Relaxed point defects in Al13Pd7 (Pm)

Each is one defect in a periodic cell, named by the atoms that it adds and removes. Nearby atoms may have rearranged, and its site needn't be the most stable one. Unless it was free, the lattice is the bulk crystal's, which may come from another functional.

One interstitial He atom (Al26HePd14), relaxed in r2SCAN with the lattice free:
41
Lattice="0 8.5106 0 7.4006 -12.766 -0.0173 -7.3404 17.0213 -10.27" pbc="T T T"
Al -4.858 12.784 -9.483
Al -4.858 17.032 -9.483
Pd -1.191 6.398 -9.436
Pd -1.207 10.653 -9.442
Al 1.106 6.398 -8.352
Al -2.259 8.555 -8.385
Al -2.259 12.751 -8.385
Al 1.047 2.142 -8.339
He -3.733 14.908 -7.905
Al 2.483 -0.023 -6.88
Al 2.483 4.308 -6.88
Al -1.234 6.398 -6.87
Al -1.275 10.653 -6.859
Pd 1.255 2.142 -5.907
Pd 1.252 6.398 -5.899
Pd -2.471 8.522 -5.89
Pd -2.471 12.784 -5.89
Al 0.004 4.267 -5.098
Al 0.004 8.529 -5.098
Al 3.718 -2.113 -5.047
Al 3.715 2.142 -5.021
Pd 2.465 0.013 -4.305
Pd 2.465 4.272 -4.305
Pd -1.204 6.398 -4.266
Pd -1.207 10.653 -4.269
Al 4.959 -4.238 -3.288
Al 4.959 0.012 -3.288
Al 1.236 2.142 -3.28
Al 1.239 6.398 -3.262
Al 2.436 0.032 -1.868
Al 2.436 4.253 -1.868
Al -1.167 6.398 -1.777
Al -1.144 10.653 -1.777
Pd 4.886 -4.241 -0.765
Pd 4.886 0.015 -0.765
Pd 1.336 2.142 -0.621
Pd 1.341 6.398 -0.605
Al 3.796 -2.113 -0.417
Al 3.793 -6.368 -0.29
Al 7.323 -8.499 -0.093
Al 7.323 -4.237 -0.093
